Relaxed structures: I4/mcm W2B(211) on Pm-3m LaMg(100)

2 cells of W2B(211) on 4 of LaMg(100), with [11-3] along [010]; the film is strained by −2.1% and −3.4% in the plane and +2.1% along its normal. The learned potential PET-MAD placed the film on the substrate, for up to three pairs of terminations. DFT then relaxed up to 6 Å on each side of the interface, with the rest of the substrate held and the rest of the film rigid, and the same atoms of each slab alone.

The interface (24 B, 12 La, 12 Mg and 48 W atoms), relaxed in r2SCAN+rVV10:
96
Lattice="-7.9269 0 0 -3.9634 -7.9269 0 0 0 38.4" pbc="T T F"
Mg -9.906 -5.953 7.017
Mg -5.943 -5.953 7.017
Mg -5.943 -1.989 7.017
Mg -1.98 -1.989 7.017
La -7.927 -3.967 8.992
La -3.963 -3.967 8.992
La -7.927 -0.004 8.992
La -3.963 -0.004 8.992
Mg -9.906 -5.948 10.976
Mg -5.943 -5.948 10.976
Mg -5.943 -1.984 10.976
Mg -1.979 -1.984 10.976
La -7.957 -3.973 12.93
La -3.974 -3.938 12.886
La -7.868 -0.041 12.91
La -3.967 -0.007 12.954
Mg -5.851 -5.98 14.793
Mg -1.984 -2.017 14.848
Mg -9.983 -5.891 14.868
Mg -5.952 -2.041 14.896
La -8.527 -7.883 17.193
La -7.218 -4.176 17.273
La -3.48 -3.884 17.25
La -0.557 -0.131 17.279
B -5.198 -4.67 19.39
W -2.987 -1.287 19.538
B -7.134 -0.719 19.494
W -8.989 -5.253 19.565
W -5.689 -2.476 19.694
W -6.447 -6.583 19.775
W -3.691 -6.438 19.786
W -8.44 -2.613 19.838
B -6.906 -4.373 20.111
B -0.942 -0.4 20.13
W -9.109 -7.76 20.183
W -3.174 -3.785 20.215
B -3.306 -0.073 21.542
B -9.259 -4.044 21.569
W -5.21 -4.644 21.72
W -7.18 -0.681 21.762
W -7.848 -5.833 21.987
W -1.916 -1.868 22.004
W -10.529 -5.912 22.084
W -4.591 -1.946 22.057
W -5.245 -7.136 22.4
W -7.228 -3.173 22.404
B -9.138 -7.705 22.556
B -3.209 -3.741 22.571
B -11.287 -7.4 23.785
B -5.328 -3.436 23.764
W -9.242 -4.004 23.902
W -3.299 -0.04 23.9
W -6.64 -5.264 24.331
W -3.994 -5.257 24.287
W -5.968 -1.293 24.283
W -0.695 -1.302 24.341
W -9.293 -6.502 24.699
W -3.348 -2.539 24.699
B -5.325 -7.091 24.879
B -7.306 -3.128 24.879
B -7.361 -6.781 25.994
B -1.415 -2.818 25.994
W -11.319 -7.373 26.173
W -5.373 -3.41 26.173
W -8.039 -4.639 26.539
W -2.094 -0.676 26.539
W -2.743 -4.673 26.575
W -4.724 -0.71 26.575
W -5.412 -5.885 26.922
W -7.393 -1.922 26.922
B -9.301 -6.499 27.059
B -3.356 -2.536 27.059
B -3.587 -6.17 28.309
B -5.568 -2.206 28.309
W -7.415 -6.746 28.46
W -1.47 -2.782 28.46
W -4.107 -3.974 28.808
W -6.089 -0.01 28.808
W -6.803 -4.102 28.852
W -0.858 -0.139 28.852
W -9.478 -5.275 29.09
W -3.532 -1.312 29.09
B -5.35 -5.878 29.253
B -7.332 -1.914 29.253
W -3.529 -6.141 30.715
W -5.511 -2.178 30.715
W -6.221 -7.294 30.938
B -7.81 -5.536 30.864
W -8.203 -3.331 30.938
B -1.865 -1.573 30.864
W -8.933 -7.437 31.072
W -2.988 -3.474 31.072
W -5.693 -4.701 31.231
W -7.675 -0.737 31.231
B -9.476 -5.214 31.419
B -3.531 -1.251 31.419

The strained slab of I4/mcm W2B(211) alone (24 B and 48 W atoms), relaxed in r2SCAN+rVV10:
72
Lattice="-7.9269 0 0 -3.9634 -7.9269 0 0 0 25.6" pbc="T T F"
B -5.045 -4.679 6.735
B -7.027 -0.715 6.735
B -6.74 -4.383 6.923
B -0.795 -0.419 6.923
W -8.843 -5.234 7.003
W -2.898 -1.271 7.003
W -3.629 -6.446 7.107
W -5.611 -2.483 7.107
W -6.312 -6.573 7.228
W -8.293 -2.609 7.228
W -9.028 -7.761 7.467
W -3.083 -3.798 7.467
B -9.148 -4.055 8.897
B -3.203 -0.092 8.897
W -5.146 -4.658 9.072
W -7.128 -0.695 9.072
W -10.474 -5.921 9.406
W -7.793 -5.861 9.387
W -4.529 -1.958 9.406
W -1.848 -1.898 9.388
W -5.172 -7.137 9.795
W -7.153 -3.174 9.795
B -9.118 -7.719 9.923
B -3.174 -3.755 9.923
B -11.188 -7.426 11.112
B -5.243 -3.462 11.112
W -9.197 -4.032 11.254
W -3.252 -0.069 11.254
W -3.927 -5.29 11.639
W -5.909 -1.327 11.639
W -6.572 -5.27 11.698
W -8.553 -1.307 11.698
W -9.242 -6.523 12.062
W -3.297 -2.559 12.062
B -5.274 -7.112 12.242
B -7.256 -3.149 12.242
B -7.31 -6.802 13.358
B -9.292 -2.838 13.358
W -11.268 -7.394 13.537
W -5.323 -3.43 13.537
W -7.989 -4.66 13.902
W -2.692 -4.694 13.938
W -4.674 -0.73 13.938
W -2.044 -0.696 13.902
W -5.361 -5.906 14.286
W -7.343 -1.942 14.286
B -9.25 -6.52 14.423
B -3.305 -2.556 14.423
B -3.536 -6.191 15.672
B -5.518 -2.227 15.672
W -7.364 -6.766 15.823
W -1.419 -2.803 15.823
W -6.752 -4.122 16.215
W -4.057 -3.994 16.171
W -0.807 -0.159 16.215
W -6.038 -0.031 16.171
W -9.427 -5.295 16.454
W -3.482 -1.332 16.454
B -5.3 -5.898 16.616
B -7.282 -1.935 16.616
W -3.479 -6.162 18.078
W -5.46 -2.198 18.078
B -7.76 -5.556 18.227
B -1.815 -1.593 18.227
W -6.171 -7.315 18.301
W -8.153 -3.351 18.301
W -8.882 -7.458 18.435
W -2.937 -3.494 18.435
W -5.642 -4.721 18.595
W -7.624 -0.758 18.595
B -9.425 -5.235 18.783
B -3.48 -1.271 18.783

The interface (24 B, 12 La, 12 Mg and 48 W atoms), relaxed in r2SCAN+rVV10:
96
Lattice="-7.9269 0 0 -3.9634 -7.9269 0 0 0 36" pbc="T T F"
La -7.931 -3.965 6.578
La -3.967 -3.965 6.578
La -3.967 -0.002 6.578
La -0.004 -0.002 6.578
Mg -9.91 -5.946 8.422
Mg -5.947 -5.946 8.422
Mg -5.947 -1.982 8.422
Mg -1.983 -1.982 8.422
La -7.932 -7.926 10.39
La -3.968 -7.926 10.39
La -7.932 -3.962 10.39
La -3.968 -3.962 10.39
Mg -9.931 -5.668 12.459
Mg -5.889 -5.733 12.45
Mg -6.038 -2.251 12.525
Mg -1.874 -2.252 12.534
La -7.923 -7.898 13.422
La -11.782 -7.896 14.651
La -4.005 -4.401 14.761
La -7.844 -3.506 15.172
Mg -2.638 -1.736 15.619
Mg -9.304 -6.148 15.709
Mg -5.383 -1.623 15.684
Mg -6.354 -6.605 15.914
B -4.428 -7.258 17.545
W -2.225 -3.885 17.635
B -6.367 -3.285 17.554
W -8.19 -7.867 17.678
W -4.931 -5.079 17.865
W -6.94 -1.096 17.871
W -7.646 -5.214 18.016
W -1.637 -1.253 18.048
B -8.072 -3.017 18.18
W -4.344 -2.449 18.239
B -6.141 -6.982 18.34
W -10.353 -6.39 18.284
B -8.525 -6.637 19.693
B -2.564 -2.677 19.691
W -4.413 -7.231 19.884
W -6.391 -3.264 19.86
W -9.063 -4.457 20.135
W -3.801 -4.547 20.204
W -5.782 -0.586 20.2
W -3.125 -0.498 20.156
W -6.448 -5.759 20.532
W -8.43 -1.8 20.542
B -10.323 -6.337 20.678
B -4.378 -2.377 20.66
B -4.561 -6.023 21.913
B -6.539 -2.063 21.91
W -8.462 -6.594 22.033
W -2.522 -2.633 22.04
W -11.134 -7.846 22.413
W -5.19 -3.88 22.409
W -5.86 -7.853 22.468
W -7.841 -3.889 22.467
W -2.571 -5.129 22.831
W -4.552 -1.165 22.831
B -6.529 -5.718 23.011
B -8.511 -1.755 23.011
B -8.565 -5.408 24.126
B -2.62 -1.444 24.126
W -4.596 -6 24.305
W -6.578 -2.037 24.305
W -9.893 -7.263 24.706
W -7.262 -7.229 24.671
W -9.244 -3.266 24.671
W -3.947 -3.3 24.706
W -6.616 -4.512 25.054
W -0.671 -0.548 25.054
B -2.579 -5.126 25.191
B -4.56 -1.163 25.191
B -4.791 -4.797 26.441
B -6.773 -0.833 26.441
W -8.62 -5.372 26.592
W -2.675 -1.409 26.592
W -3.33 -6.564 26.939
W -5.312 -2.6 26.939
W -6.026 -6.692 26.984
W -8.008 -2.729 26.984
W -8.701 -7.865 27.222
W -2.756 -3.902 27.222
B -6.555 -4.504 27.385
B -0.61 -0.541 27.385
W -4.734 -4.768 28.846
W -6.716 -0.804 28.846
B -9.015 -4.162 28.996
B -3.07 -0.199 28.996
W -7.426 -5.921 29.069
W -1.481 -1.957 29.069
W -10.138 -6.064 29.204
W -4.192 -2.1 29.204
W -4.916 -7.291 29.363
W -6.898 -3.327 29.363
B -8.699 -7.804 29.551
B -2.754 -3.841 29.551
